Relaxed point defects in InAl2N3 (P63mc)

Each is one defect in a periodic cell, named by the atoms that it adds and removes. Nearby atoms may have rearranged, and its site needn't be the most stable one. Unless it was free, the lattice is the bulk crystal's, which may come from another functional.

One interstitial In atom (Al36In19N54, charge +1), loosely relaxed in r2SCAN:
109
Lattice="9.7141 0 0 4.8571 8.4127 0 0 0 15.9282" pbc="T T T"
In 14.04 8.118 1.205
N 9.662 1.829 2.203
N 3.216 1.86 2.169
N 6.434 1.871 2.19
N 4.834 4.643 2.188
N 8.071 4.664 2.171
N 11.316 4.674 2.177
N 6.415 7.459 2.202
N 9.703 7.469 2.175
Al 6.452 3.731 2.748
Al 9.694 3.742 2.736
Al 8.085 6.531 2.737
Al 4.829 0.927 2.752
Al 1.64 0.951 2.789
Al 3.214 3.726 2.752
Al 11.279 6.517 2.837
N 12.932 7.472 2.839
Al 7.95 1.072 2.996
Al 4.898 6.359 2.991
N 1.603 0.93 4.649
N 4.844 0.931 4.631
N 3.224 3.737 4.631
N 6.454 3.731 4.63
N 9.703 3.732 4.612
N 8.08 6.544 4.613
N 11.241 6.496 4.697
N 8.059 1.036 4.793
N 4.922 6.47 4.79
Al 12.925 7.467 5.082
Al 3.224 1.866 5.196
Al 9.709 1.895 5.243
Al 8.08 4.669 5.174
Al 11.303 4.658 5.217
Al 6.492 7.467 5.242
Al 9.681 7.466 5.217
Al 6.424 1.896 5.273
Al 4.85 4.623 5.271
N 3.226 1.865 7.035
N 8.083 4.67 7.02
N 12.939 7.473 6.989
N 6.439 1.875 7.108
N 9.716 1.878 7.087
N 4.841 4.643 7.107
N 11.32 4.657 7.064
N 6.481 7.479 7.087
N 9.691 7.479 7.064
In 1.62 0.938 7.949
In 8.083 0.914 7.912
In 9.691 3.752 7.949
In 4.831 6.547 7.913
In 8.092 6.521 7.947
In 11.333 6.546 7.909
In 4.821 0.927 7.953
In 3.211 3.716 7.952
In 6.486 3.748 7.959
N 4.86 0.944 10.108
N 8.112 0.948 10.134
N 1.65 0.952 10.111
N 3.247 3.737 10.107
N 6.502 3.754 10.105
N 9.724 3.761 10.11
N 8.119 6.541 10.108
N 4.877 6.551 10.135
N 11.351 6.554 10.119
Al 6.461 1.893 10.622
Al 9.752 1.896 10.622
Al 4.871 4.647 10.622
Al 11.35 4.668 10.637
Al 6.519 7.496 10.621
Al 9.718 7.494 10.637
Al 12.964 7.484 10.644
Al 3.26 1.882 10.667
Al 8.105 4.679 10.672
N 3.27 1.887 12.543
N 6.44 1.91 12.482
N 9.771 1.917 12.491
N 4.876 4.619 12.482
N 11.351 4.656 12.507
N 6.547 7.501 12.489
N 9.709 7.499 12.508
N 12.967 7.484 12.539
N 8.103 4.678 12.555
Al 8.099 1.097 12.896
Al 5.002 6.463 12.895
Al 1.664 0.958 13.045
Al 11.247 6.492 12.983
Al 4.876 0.95 13.105
Al 3.261 3.746 13.104
Al 6.48 3.74 13.128
Al 9.74 3.769 13.092
Al 8.134 6.551 13.095
N 8.088 1.164 14.729
N 5.056 6.42 14.727
N 1.688 0.972 14.912
N 11.274 6.509 14.854
In 13.023 7.515 14.862
N 4.896 0.94 14.986
N 6.475 3.737 15.012
N 3.26 3.77 14.986
N 9.764 3.839 14.965
N 8.201 6.542 14.968
In 9.758 1.946 15.706
In 6.558 7.477 15.72
In 3.282 1.895 15.884
In 6.527 1.855 15.903
In 4.87 4.724 15.902
In 8.102 4.68 15.888
In 11.388 4.734 15.919
In 9.792 7.496 15.918

One interstitial In atom (Al36In19N54, charge +2, atomic moments summing to 0.6 μB), loosely relaxed in r2SCAN:
109
Lattice="9.7141 0 0 4.8571 8.4127 0 0 0 15.9282" pbc="T T T"
N 8.085 4.666 2.094
N 11.343 4.666 2.094
N 9.714 7.487 2.093
N 3.237 1.868 2.161
N 6.476 1.868 2.162
N 9.714 1.882 2.171
N 4.857 4.672 2.163
N 6.489 7.469 2.172
N 12.94 7.469 2.174
Al 9.715 3.791 2.603
Al 8.142 6.517 2.602
Al 11.29 6.517 2.604
Al 1.626 0.938 2.656
Al 4.858 0.931 2.689
Al 8.091 0.939 2.654
Al 3.237 3.74 2.69
Al 6.481 3.741 2.689
Al 4.859 6.536 2.655
N 9.717 3.877 4.485
N 8.217 6.476 4.484
N 11.223 6.479 4.486
N 1.606 0.928 4.562
N 4.86 0.927 4.587
N 8.117 0.931 4.561
N 3.233 3.746 4.588
N 6.489 3.747 4.588
N 4.864 6.565 4.563
Al 9.71 2.144 4.929
Al 6.712 7.337 4.924
Al 12.721 7.346 4.928
Al 8.102 4.677 5.144
Al 11.331 4.678 5.145
Al 9.717 7.474 5.144
Al 3.251 1.877 5.168
Al 6.463 1.878 5.169
Al 4.858 4.658 5.171
In 0.003 0.001 6.053
N 9.708 1.921 6.881
N 6.52 7.444 6.879
N 12.909 7.452 6.879
N 3.216 1.855 7.031
N 6.492 1.857 7.03
N 4.855 4.693 7.032
N 8.1 4.675 7.004
N 11.327 4.675 7.005
N 9.714 7.47 7.004
In 4.854 0.929 7.933
In 3.233 3.736 7.934
In 6.478 3.737 7.933
In 9.712 3.746 7.944
In 8.102 6.537 7.944
In 11.327 6.54 7.943
In 1.662 0.958 8.078
In 8.048 0.958 8.073
In 4.854 6.49 8.076
N 4.86 0.938 10.118
N 3.243 3.739 10.118
N 6.476 3.739 10.118
N 9.717 3.733 10.114
N 8.092 6.547 10.114
N 11.342 6.547 10.114
N 1.636 0.944 10.209
N 8.083 0.945 10.205
N 4.86 6.526 10.208
Al 3.258 1.88 10.716
Al 6.459 1.879 10.714
Al 9.714 1.872 10.724
Al 4.858 4.652 10.717
Al 8.09 4.669 10.685
Al 11.341 4.669 10.686
Al 6.48 7.475 10.725
Al 9.715 7.484 10.685
Al 12.951 7.476 10.723
N 3.243 1.87 12.583
N 6.469 1.87 12.582
N 9.713 1.867 12.589
N 4.856 4.663 12.584
N 8.092 4.669 12.559
N 11.334 4.67 12.559
N 6.476 7.474 12.591
N 9.714 7.477 12.559
N 12.951 7.475 12.589
Al 1.625 0.936 13.14
Al 4.858 0.938 13.135
Al 8.091 0.936 13.141
Al 3.243 3.735 13.136
Al 6.474 3.735 13.135
Al 9.715 3.739 13.119
Al 4.858 6.536 13.141
Al 8.097 6.541 13.119
Al 11.334 6.542 13.119
N 1.626 0.938 15.009
N 4.862 0.948 14.99
N 8.096 0.939 15.009
N 3.253 3.734 14.991
N 6.471 3.735 14.991
N 9.719 3.737 14.976
N 4.862 6.541 15.009
N 8.097 6.546 14.976
N 11.342 6.547 14.977
In 8.094 4.672 15.836
In 11.343 4.673 15.837
In 9.719 7.486 15.836
In 3.248 1.872 15.888
In 6.476 1.875 15.888
In 9.718 1.877 15.871
In 4.863 4.669 15.889
In 6.487 7.477 15.872
In 12.953 7.478 15.872

N in place of one Al atom (Al35In18N55, charge +2), loosely relaxed in r2SCAN:
108
Lattice="9.7141 0 0 4.8571 8.4127 0 0 0 15.9282" pbc="T T T"
N 3.281 1.882 2.148
N 8.107 4.688 2.133
N 11.367 4.703 2.148
N 6.496 7.479 2.133
N 6.542 1.872 2.214
N 9.772 1.903 2.154
N 4.877 4.684 2.151
N 9.739 7.491 2.172
N 12.988 7.532 2.214
Al 1.659 0.941 2.697
Al 4.894 0.947 2.708
Al 8.201 0.995 2.681
Al 3.261 3.752 2.689
Al 6.505 3.764 2.694
Al 9.74 3.771 2.696
Al 4.894 6.555 2.694
Al 8.115 6.555 2.697
Al 11.362 6.568 2.708
N 1.792 0.812 4.538
N 9.696 3.952 4.539
N 4.91 0.955 4.605
N 3.25 3.746 4.584
N 6.483 3.767 4.593
N 4.884 6.535 4.593
N 8.114 6.555 4.596
N 11.376 6.577 4.606
N 8.289 1.049 4.726
Al 3.235 1.876 5.12
Al 4.858 4.673 5.14
Al 8.092 4.701 5.14
Al 11.34 4.665 5.123
Al 6.498 7.462 5.14
Al 9.728 7.486 5.146
Al 6.383 1.976 5.194
Al 12.999 7.342 5.195
N 9.314 1.641 5.389
N 9.481 1.737 6.607
N 3.177 1.885 7.001
N 6.446 1.873 7.036
N 8.079 4.631 7.017
N 11.318 4.611 7.003
N 4.849 4.667 7.01
N 12.942 7.449 7.037
N 6.431 7.484 7.017
N 9.7 7.469 7.016
In 1.605 0.92 7.891
In 4.796 0.919 7.926
In 3.246 3.741 7.947
In 9.695 3.734 7.893
In 8.074 6.531 7.916
In 11.291 6.497 7.926
In 7.964 0.857 7.991
In 6.449 3.747 7.965
In 4.851 6.512 7.965
N 1.584 0.939 10.06
N 4.841 0.931 10.098
N 8.084 0.929 10.111
N 3.229 3.734 10.113
N 6.459 3.732 10.124
N 9.7 3.708 10.061
N 4.841 6.532 10.124
N 8.081 6.536 10.095
N 11.322 6.532 10.098
Al 3.227 1.869 10.672
Al 6.444 1.869 10.693
Al 9.697 1.86 10.681
Al 4.841 4.664 10.698
Al 8.071 4.667 10.671
Al 11.327 4.664 10.673
Al 12.936 7.45 10.693
Al 6.458 7.46 10.671
Al 9.699 7.469 10.674
N 3.222 1.855 12.544
N 9.7 1.861 12.55
N 8.087 4.662 12.542
N 11.313 4.666 12.544
N 6.463 7.476 12.542
N 9.704 7.472 12.547
N 6.465 1.856 12.559
N 4.844 4.665 12.564
N 12.936 7.474 12.559
Al 1.612 0.928 13.129
Al 4.849 0.925 13.135
Al 8.086 0.93 13.142
Al 3.226 3.732 13.125
Al 6.468 3.731 13.132
Al 9.705 3.736 13.129
Al 4.846 6.541 13.132
Al 8.091 6.541 13.116
Al 11.321 6.542 13.135
N 1.629 0.935 14.983
N 4.873 0.938 14.996
N 8.106 0.942 15.003
N 3.237 3.739 14.98
N 6.478 3.733 14.99
N 9.719 3.75 14.983
N 4.852 6.55 14.99
N 8.102 6.549 14.971
N 11.343 6.558 14.996
In 3.247 1.872 15.887
In 6.489 1.872 15.91
In 9.735 1.883 15.882
In 4.858 4.676 15.882
In 8.096 4.683 15.88
In 11.34 4.682 15.886
In 6.484 7.476 15.88
In 9.712 7.478 15.897
In 12.96 7.489 15.911

N in place of one Al atom (Al35In18N55, charge -2), loosely relaxed in r2SCAN:
108
Lattice="9.7141 0 0 4.8571 8.4127 0 0 0 15.9282" pbc="T T T"
In 4.857 4.677 0.002
In 9.714 7.48 0.016
N 3.257 1.888 2.119
N 6.455 1.885 2.121
N 8.067 4.678 2.121
N 11.359 4.679 2.12
N 6.467 7.45 2.12
N 12.956 7.451 2.121
N 9.713 1.868 2.151
N 4.856 4.673 2.176
N 9.71 7.474 2.201
Al 1.648 0.922 2.718
Al 8.071 0.921 2.723
Al 3.235 3.737 2.719
Al 6.482 3.735 2.72
Al 9.717 3.769 2.721
Al 4.857 6.551 2.72
Al 4.858 0.95 2.751
Al 8.081 6.535 2.753
Al 11.347 6.536 2.752
N 1.97 0.74 4.469
N 7.764 0.745 4.477
N 9.72 4.137 4.471
N 4.862 0.957 4.634
N 3.241 3.741 4.611
N 6.484 3.736 4.612
N 8.075 6.531 4.637
N 11.355 6.536 4.635
N 4.859 6.554 4.612
N 9.728 1.859 4.95
Al 4.86 4.676 5.147
Al 9.712 7.477 5.148
Al 3.246 1.839 5.158
Al 6.476 1.835 5.161
Al 8.125 4.689 5.16
Al 11.309 4.694 5.159
Al 6.507 7.493 5.16
Al 12.922 7.494 5.161
N 9.735 1.869 6.083
N 4.857 4.674 7.031
N 9.712 7.475 7.031
N 3.169 1.849 7.067
N 6.542 1.844 7.071
N 8.151 4.623 7.062
N 11.28 4.622 7.067
N 12.965 7.55 7.07
N 6.462 7.551 7.061
In 4.854 0.933 7.92
In 3.237 3.737 7.941
In 6.48 3.738 7.937
In 4.86 6.548 7.936
In 8.091 6.539 7.92
In 11.332 6.54 7.92
In 1.475 1.018 7.981
In 8.238 1.018 7.987
In 9.713 3.569 7.982
N 4.858 0.936 10.125
N 3.238 3.739 10.136
N 6.477 3.739 10.136
N 4.857 6.545 10.136
N 8.094 6.543 10.127
N 11.335 6.543 10.125
N 1.641 0.922 10.22
N 8.073 0.922 10.224
N 9.714 3.766 10.221
Al 3.239 1.859 10.7
Al 6.471 1.859 10.701
Al 9.712 1.868 10.707
Al 4.855 4.672 10.682
Al 8.097 4.678 10.701
Al 11.326 4.678 10.701
Al 6.481 7.477 10.7
Al 9.711 7.476 10.674
Al 12.941 7.477 10.701
N 3.244 1.871 12.58
N 6.458 1.871 12.581
N 9.709 1.866 12.591
N 4.852 4.67 12.559
N 8.078 4.677 12.581
N 11.339 4.677 12.581
N 6.471 7.461 12.58
N 9.708 7.474 12.558
N 12.945 7.46 12.581
Al 1.616 0.934 13.126
Al 4.855 0.931 13.144
Al 8.093 0.933 13.126
Al 3.243 3.742 13.136
Al 6.466 3.741 13.137
Al 9.712 3.738 13.126
Al 4.854 6.533 13.137
Al 8.094 6.543 13.144
Al 11.328 6.543 13.144
N 1.619 0.938 14.986
N 4.858 0.92 14.995
N 8.096 0.938 14.986
N 3.251 3.749 14.986
N 6.463 3.748 14.987
N 9.716 3.742 14.986
N 4.857 6.531 14.987
N 8.109 6.554 14.995
N 11.319 6.555 14.996
In 3.242 1.876 15.89
In 6.474 1.875 15.892
In 9.715 1.873 15.914
In 8.091 4.676 15.891
In 11.34 4.677 15.892
In 6.474 7.477 15.891
In 12.954 7.477 15.892

N in place of one Al atom (Al35In18N55, charge -4), loosely relaxed in r2SCAN:
108
Lattice="9.7141 0 0 4.8571 8.4127 0 0 0 15.9282" pbc="T T T"
N 6.434 1.856 2.143
N 9.681 1.85 2.078
N 12.92 7.447 2.143
N 3.211 1.863 2.155
N 4.822 4.653 2.167
N 8.057 4.667 2.153
N 11.314 4.652 2.154
N 6.451 7.448 2.154
N 9.674 7.454 2.152
Al 1.579 0.921 2.67
Al 4.813 0.913 2.705
Al 8.068 0.919 2.664
Al 3.205 3.72 2.742
Al 6.447 3.727 2.709
Al 9.682 3.712 2.669
Al 4.832 6.524 2.71
Al 8.06 6.523 2.74
Al 11.292 6.515 2.705
N 1.586 0.899 4.535
N 8.029 0.896 4.54
N 9.666 3.728 4.534
N 4.781 0.896 4.572
N 3.193 3.713 4.619
N 6.433 3.73 4.579
N 4.828 6.51 4.579
N 8.049 6.518 4.618
N 11.261 6.497 4.572
Al 6.386 1.853 5.107
Al 9.687 1.854 5.081
Al 12.893 7.406 5.106
Al 3.159 1.827 5.219
Al 4.815 4.648 5.213
Al 8.065 4.633 5.215
Al 11.256 4.624 5.219
Al 9.663 7.449 5.202
Al 6.425 7.472 5.216
N 9.674 1.845 6.853
N 6.275 1.868 6.927
N 12.852 7.299 6.925
N 3.081 1.795 7.064
N 4.809 4.644 7.069
N 8.071 4.618 7.063
N 11.19 4.57 7.063
N 9.66 7.445 7.055
N 6.417 7.483 7.064
In 7.968 0.857 7.595
In 3.149 3.686 7.938
In 4.724 0.909 7.98
In 6.447 3.67 7.966
In 11.245 6.437 7.978
In 4.785 6.549 7.967
In 8.029 6.503 7.985
In 1.352 0.936 8.154
In 9.58 3.504 8.156
N 8.782 1.331 9.407
N 2.061 0.793 10.089
N 4.998 0.995 10.135
N 3.33 3.792 10.139
N 9.811 4.198 10.09
N 11.457 6.636 10.133
N 6.541 3.792 10.151
N 4.935 6.575 10.152
N 8.156 6.58 10.165
N 8.082 0.93 10.658
Al 3.346 1.895 10.685
Al 6.542 1.935 10.746
Al 4.931 4.717 10.694
Al 8.195 4.737 10.694
Al 11.409 4.755 10.684
Al 6.581 7.536 10.694
Al 9.796 7.524 10.675
Al 13.041 7.506 10.744
N 3.334 1.919 12.585
N 6.472 1.955 12.628
N 4.922 4.712 12.59
N 8.139 4.713 12.594
N 11.424 4.732 12.584
N 13.024 7.432 12.627
N 6.532 7.497 12.594
N 9.781 7.516 12.579
Al 8.249 1.025 12.793
N 9.849 1.947 12.851
Al 1.675 0.999 13.067
Al 4.923 0.985 13.139
Al 3.3 3.776 13.112
Al 6.534 3.782 13.143
Al 9.797 3.757 13.066
Al 4.923 6.574 13.142
Al 8.151 6.576 13.112
Al 11.41 6.575 13.139
N 8.101 0.941 14.875
N 1.741 0.924 14.996
N 4.9 0.957 15.016
N 3.289 3.768 14.992
N 6.513 3.781 15.021
N 9.765 3.853 14.995
N 4.911 6.557 15.021
N 8.141 6.57 14.986
N 11.374 6.571 15.015
In 9.753 1.895 15.637
In 6.553 1.88 15.848
In 12.999 7.543 15.847
In 3.292 1.905 15.901
In 4.892 4.695 15.912
In 8.139 4.71 15.896
In 11.391 4.704 15.9
In 6.529 7.499 15.896
In 9.751 7.499 15.887

N in place of one Al atom (Al35In18N55, charge +1, atomic moments summing to 0.7 μB), loosely relaxed in r2SCAN:
108
Lattice="9.7141 0 0 4.8571 8.4127 0 0 0 15.9282" pbc="T T T"
N 3.286 1.887 2.143
N 4.879 4.686 2.149
N 8.103 4.688 2.131
N 11.373 4.708 2.144
N 6.492 7.476 2.13
N 6.542 1.872 2.211
N 9.77 1.901 2.18
N 9.739 7.491 2.167
N 12.988 7.533 2.211
Al 1.665 0.939 2.708
Al 4.895 0.948 2.716
Al 8.194 0.992 2.738
Al 3.263 3.754 2.693
Al 6.503 3.761 2.703
Al 9.742 3.777 2.708
Al 4.889 6.555 2.703
Al 8.113 6.554 2.698
Al 11.364 6.57 2.717
N 1.855 0.786 4.531
N 9.705 4.024 4.532
N 4.918 0.953 4.605
N 3.254 3.749 4.582
N 6.484 3.757 4.596
N 4.876 6.541 4.596
N 8.112 6.554 4.59
N 11.378 6.588 4.606
N 8.224 1.011 4.769
Al 3.253 1.876 5.132
Al 4.859 4.674 5.149
Al 8.089 4.712 5.143
Al 11.349 4.685 5.135
Al 6.505 7.455 5.142
Al 9.727 7.487 5.149
Al 6.416 1.948 5.213
Al 12.991 7.386 5.214
N 9.346 1.66 5.352
N 9.464 1.727 6.659
N 3.179 1.883 7.008
N 8.066 4.642 7.018
N 11.318 4.616 7.01
N 4.847 4.666 7.016
N 6.434 7.467 7.017
N 9.69 7.465 7.019
N 6.412 1.873 7.06
N 12.924 7.42 7.061
In 1.563 0.931 7.832
In 9.685 3.691 7.832
In 4.782 0.915 7.933
In 3.242 3.739 7.943
In 8.068 6.527 7.923
In 11.278 6.49 7.933
In 7.958 0.855 7.963
In 6.446 3.742 7.962
In 4.845 6.514 7.962
N 1.582 0.937 10.038
N 9.698 3.707 10.038
N 4.838 0.927 10.107
N 8.077 0.924 10.103
N 3.23 3.735 10.113
N 6.458 3.733 10.125
N 4.842 6.531 10.125
N 8.081 6.536 10.104
N 11.317 6.531 10.108
Al 3.22 1.864 10.66
Al 6.449 1.865 10.681
Al 9.695 1.858 10.66
Al 4.843 4.665 10.693
Al 8.078 4.662 10.662
Al 11.32 4.659 10.662
Al 6.457 7.468 10.662
Al 9.699 7.47 10.676
Al 12.935 7.456 10.683
N 3.222 1.855 12.539
N 9.704 1.863 12.538
N 8.093 4.662 12.54
N 11.315 4.665 12.541
N 6.466 7.48 12.54
N 6.468 1.858 12.553
N 4.848 4.667 12.563
N 9.707 7.472 12.552
N 12.939 7.475 12.554
Al 1.61 0.932 13.127
Al 4.852 0.928 13.129
Al 8.089 0.931 13.135
Al 3.228 3.731 13.118
Al 6.471 3.729 13.125
Al 9.708 3.732 13.128
Al 4.847 6.543 13.125
Al 8.092 6.54 13.113
Al 11.325 6.541 13.129
N 1.626 0.941 14.984
N 4.876 0.94 14.993
N 8.113 0.946 14.999
N 3.243 3.741 14.975
N 6.483 3.732 14.987
N 9.724 3.743 14.985
N 8.104 6.548 14.971
N 4.854 6.553 14.987
N 11.347 6.557 14.994
In 3.251 1.875 15.885
In 6.493 1.872 15.915
In 9.734 1.882 15.908
In 4.863 4.677 15.879
In 8.099 4.68 15.88
In 11.345 4.681 15.885
In 6.485 7.478 15.88
In 9.717 7.481 15.895
In 12.962 7.492 15.915

N in place of one Al atom (Al35In18N55, charge -1, atomic moments summing to 0.7 μB), loosely relaxed in r2SCAN:
108
Lattice="9.7141 0 0 4.8571 8.4127 0 0 0 15.9282" pbc="T T T"
In 9.716 1.872 0.003
In 9.715 7.48 0
N 3.248 1.883 2.133
N 6.46 1.881 2.131
N 8.075 4.674 2.135
N 11.35 4.675 2.133
N 6.468 7.461 2.135
N 12.954 7.459 2.132
N 9.711 1.868 2.177
N 4.856 4.674 2.165
N 9.71 7.474 2.188
Al 1.631 0.932 2.734
Al 4.857 0.946 2.734
Al 8.082 0.928 2.733
Al 3.237 3.739 2.713
Al 6.48 3.736 2.713
Al 9.717 3.753 2.735
Al 4.857 6.549 2.713
Al 8.083 6.536 2.737
Al 11.343 6.537 2.735
N 1.889 0.789 4.522
N 7.829 0.783 4.52
N 9.722 4.049 4.521
N 4.858 0.949 4.618
N 3.246 3.744 4.604
N 6.48 3.739 4.605
N 4.859 6.549 4.605
N 8.079 6.534 4.623
N 11.348 6.536 4.619
Al 6.469 1.848 5.146
Al 3.247 1.854 5.147
Al 4.861 4.677 5.142
Al 8.112 4.685 5.149
Al 11.323 4.688 5.148
Al 6.495 7.486 5.148
Al 9.713 7.476 5.142
Al 12.93 7.483 5.147
N 9.711 1.859 5.207
N 9.698 1.854 6.385
N 3.194 1.866 7.048
N 6.516 1.862 7.049
N 8.129 4.629 7.046
N 11.308 4.632 7.048
N 4.861 4.676 7.025
N 6.459 7.527 7.045
N 9.713 7.473 7.026
N 12.968 7.518 7.049
In 4.854 0.934 7.915
In 3.247 3.742 7.942
In 6.476 3.739 7.939
In 4.86 6.542 7.939
In 8.088 6.536 7.914
In 11.335 6.537 7.916
In 1.552 0.98 7.957
In 8.155 0.971 7.957
In 9.719 3.654 7.959
N 4.859 0.937 10.116
N 3.243 3.742 10.13
N 6.477 3.741 10.129
N 4.859 6.543 10.13
N 8.095 6.543 10.115
N 11.337 6.543 10.116
N 1.635 0.927 10.165
N 8.084 0.928 10.163
N 9.716 3.757 10.166
Al 3.245 1.869 10.691
Al 6.468 1.869 10.69
Al 9.714 1.868 10.678
Al 4.857 4.673 10.686
Al 8.09 4.679 10.691
Al 11.337 4.679 10.693
Al 6.479 7.47 10.691
Al 9.713 7.476 10.674
Al 12.948 7.47 10.691
N 3.239 1.867 12.567
N 6.468 1.867 12.566
N 9.71 1.866 12.559
N 4.854 4.67 12.559
N 8.088 4.674 12.568
N 11.333 4.674 12.568
N 6.474 7.47 12.567
N 9.71 7.474 12.553
N 12.947 7.47 12.567
Al 1.615 0.936 13.134
Al 4.856 0.929 13.139
Al 8.097 0.936 13.134
Al 3.241 3.74 13.136
Al 6.472 3.74 13.136
Al 9.713 3.735 13.134
Al 4.856 6.538 13.135
Al 8.098 6.544 13.14
Al 11.328 6.545 13.14
N 1.615 0.942 14.991
N 4.859 0.926 14.992
N 8.103 0.941 14.99
N 3.246 3.745 14.986
N 6.471 3.745 14.987
N 9.715 3.735 14.99
N 4.859 6.54 14.986
N 8.103 6.551 14.993
N 11.325 6.551 14.993
In 3.241 1.874 15.896
In 6.477 1.873 15.895
In 4.858 4.677 15.914
In 8.094 4.676 15.897
In 11.337 4.676 15.896
In 6.475 7.481 15.897
In 12.955 7.48 15.896

N in place of one Al atom (Al35In18N55, charge -3, atomic moments summing to 0.7 μB), loosely relaxed in r2SCAN:
108
Lattice="9.7141 0 0 4.8571 8.4127 0 0 0 15.9282" pbc="T T T"
In 4.862 4.68 0.003
In 9.72 7.485 0.012
N 3.255 1.89 2.114
N 6.451 1.885 2.113
N 8.064 4.675 2.115
N 11.359 4.675 2.116
N 6.464 7.448 2.114
N 12.954 7.447 2.114
N 9.707 1.863 2.153
N 4.853 4.67 2.171
N 9.714 7.477 2.189
Al 1.646 0.921 2.731
Al 8.063 0.917 2.718
Al 3.233 3.735 2.726
Al 6.479 3.734 2.721
Al 9.716 3.765 2.737
Al 4.855 6.548 2.719
Al 8.086 6.536 2.743
Al 4.852 0.95 2.756
Al 11.343 6.53 2.754
N 1.996 0.724 4.463
N 7.727 0.726 4.464
N 9.717 4.155 4.47
N 4.859 0.959 4.633
N 3.237 3.737 4.615
N 6.477 3.735 4.606
N 4.855 6.549 4.602
N 8.086 6.535 4.607
N 11.352 6.531 4.628
N 9.608 1.75 4.967
Al 6.523 7.483 5.15
Al 3.236 1.83 5.175
Al 6.462 1.835 5.174
Al 4.855 4.673 5.166
Al 8.125 4.705 5.152
Al 11.295 4.689 5.171
Al 9.711 7.476 5.15
Al 12.911 7.48 5.167
N 9.661 1.807 6.109
N 4.839 4.66 7.048
N 8.117 4.671 7.033
N 6.489 7.493 7.028
N 9.72 7.483 7.032
N 3.151 1.834 7.081
N 6.54 1.837 7.071
N 11.265 4.622 7.073
N 12.95 7.535 7.058
In 4.853 0.943 7.924
In 9.666 3.557 7.935
In 3.211 3.726 7.947
In 6.494 3.739 7.928
In 8.099 6.544 7.933
In 11.336 6.536 7.926
In 4.864 6.559 7.922
In 1.434 0.972 7.951
In 8.276 1.024 7.991
N 4.867 0.942 10.136
N 3.246 3.747 10.148
N 6.484 3.748 10.144
N 4.866 6.55 10.144
N 8.106 6.553 10.143
N 11.342 6.553 10.137
N 1.663 0.929 10.253
N 8.076 0.928 10.251
N 9.728 3.786 10.254
Al 3.245 1.866 10.704
Al 6.481 1.87 10.7
Al 9.727 1.881 10.686
Al 4.864 4.681 10.677
Al 8.111 4.683 10.701
Al 11.33 4.685 10.704
Al 6.489 7.49 10.701
Al 9.72 7.484 10.681
Al 12.953 7.486 10.701
N 3.258 1.882 12.59
N 6.463 1.88 12.587
N 9.716 1.872 12.588
N 4.858 4.676 12.561
N 8.081 4.686 12.588
N 11.352 4.687 12.591
N 6.478 7.463 12.588
N 9.716 7.481 12.568
N 12.953 7.465 12.587
Al 1.622 0.942 13.111
Al 4.862 0.94 13.142
Al 8.103 0.942 13.113
Al 6.472 3.749 13.132
Al 9.719 3.743 13.11
Al 3.252 3.75 13.134
Al 4.861 6.538 13.131
Al 8.1 6.548 13.142
Al 11.338 6.549 13.143
N 1.623 0.942 14.98
N 4.863 0.925 14.996
N 8.103 0.942 14.981
N 9.72 3.744 14.979
N 3.257 3.753 14.987
N 6.467 3.753 14.985
N 4.862 6.533 14.984
N 8.114 6.557 14.997
N 11.326 6.557 14.997
In 3.245 1.879 15.89
In 6.48 1.879 15.888
In 9.721 1.877 15.913
In 8.097 4.677 15.89
In 11.343 4.679 15.891
In 6.478 7.482 15.888
In 12.961 7.482 15.889

N in place of one In atom (Al36In17N55, charge -2), loosely relaxed in r2SCAN:
108
Lattice="9.7141 0 0 4.8571 8.4127 0 0 0 15.9282" pbc="T T T"
N 3.23 1.875 2.185
N 6.475 1.876 2.185
N 4.855 4.672 2.173
N 8.09 4.663 2.184
N 11.334 4.663 2.187
N 6.464 7.478 2.181
N 9.71 7.474 2.186
N 12.958 7.473 2.184
N 9.709 1.867 2.443
Al 4.855 0.94 2.706
Al 8.119 0.949 2.738
Al 1.588 0.951 2.74
Al 3.234 3.737 2.716
Al 6.477 3.736 2.715
Al 9.712 3.705 2.742
Al 4.855 6.547 2.715
Al 8.087 6.54 2.706
Al 11.337 6.539 2.707
N 1.659 0.912 4.64
N 4.856 0.935 4.599
N 8.053 0.911 4.639
N 3.239 3.74 4.608
N 6.472 3.74 4.607
N 9.713 3.786 4.642
N 4.856 6.54 4.606
N 8.091 6.541 4.599
N 11.333 6.543 4.6
Al 9.711 1.867 5.044
Al 9.71 7.476 5.14
Al 3.244 1.863 5.155
Al 6.464 1.864 5.155
Al 4.854 4.673 5.155
Al 8.09 4.68 5.156
Al 11.331 4.681 5.157
Al 6.479 7.471 5.155
Al 12.943 7.471 5.155
N 3.247 1.873 7.028
N 6.454 1.874 7.027
N 9.707 1.865 6.963
N 4.852 4.669 7.025
N 8.073 4.678 7.029
N 11.343 4.678 7.03
N 6.47 7.456 7.027
N 9.707 7.473 7.016
N 12.946 7.455 7.027
In 1.609 0.932 7.87
In 4.851 0.924 7.932
In 8.091 0.932 7.87
In 3.239 3.737 7.934
In 6.464 3.736 7.935
In 9.707 3.73 7.871
In 4.852 6.533 7.934
In 8.094 6.541 7.932
In 11.321 6.543 7.932
N 1.628 0.926 10.082
N 4.855 0.93 10.132
N 8.081 0.925 10.083
N 3.24 3.739 10.136
N 6.47 3.739 10.137
N 9.712 3.749 10.084
N 4.855 6.537 10.136
N 8.094 6.541 10.133
N 11.329 6.541 10.132
Al 9.71 1.864 10.57
Al 3.236 1.867 10.671
Al 6.471 1.866 10.672
Al 4.853 4.67 10.709
Al 8.09 4.67 10.672
Al 11.331 4.67 10.672
Al 6.472 7.473 10.672
Al 9.71 7.474 10.693
Al 12.948 7.472 10.672
N 9.707 1.861 12.412
N 3.223 1.858 12.563
N 6.477 1.855 12.565
N 4.852 4.668 12.599
N 8.099 4.66 12.565
N 11.318 4.661 12.564
N 6.47 7.482 12.565
N 9.707 7.47 12.574
N 12.943 7.481 12.565
Al 1.565 0.959 13.037
Al 8.138 0.956 13.045
Al 9.712 3.674 13.036
Al 4.85 0.927 13.159
Al 3.226 3.728 13.177
Al 6.481 3.726 13.177
Al 8.093 6.538 13.158
Al 11.325 6.537 13.159
Al 4.851 6.55 13.175
N 1.2 1.182 14.896
N 8.521 1.179 14.9
N 9.719 3.246 14.896
N 4.842 0.964 15.023
N 3.214 3.723 15.036
N 6.504 3.714 15.036
N 8.062 6.518 15.021
N 11.352 6.509 15.022
N 4.851 6.579 15.034
N 9.723 1.875 15.274
In 3.094 1.81 15.902
In 6.619 1.791 15.896
In 8.216 4.572 15.899
In 11.213 4.572 15.903
In 4.862 4.675 15.909
In 9.714 7.476 15.909
In 6.453 7.632 15.896
In 12.957 7.638 15.895
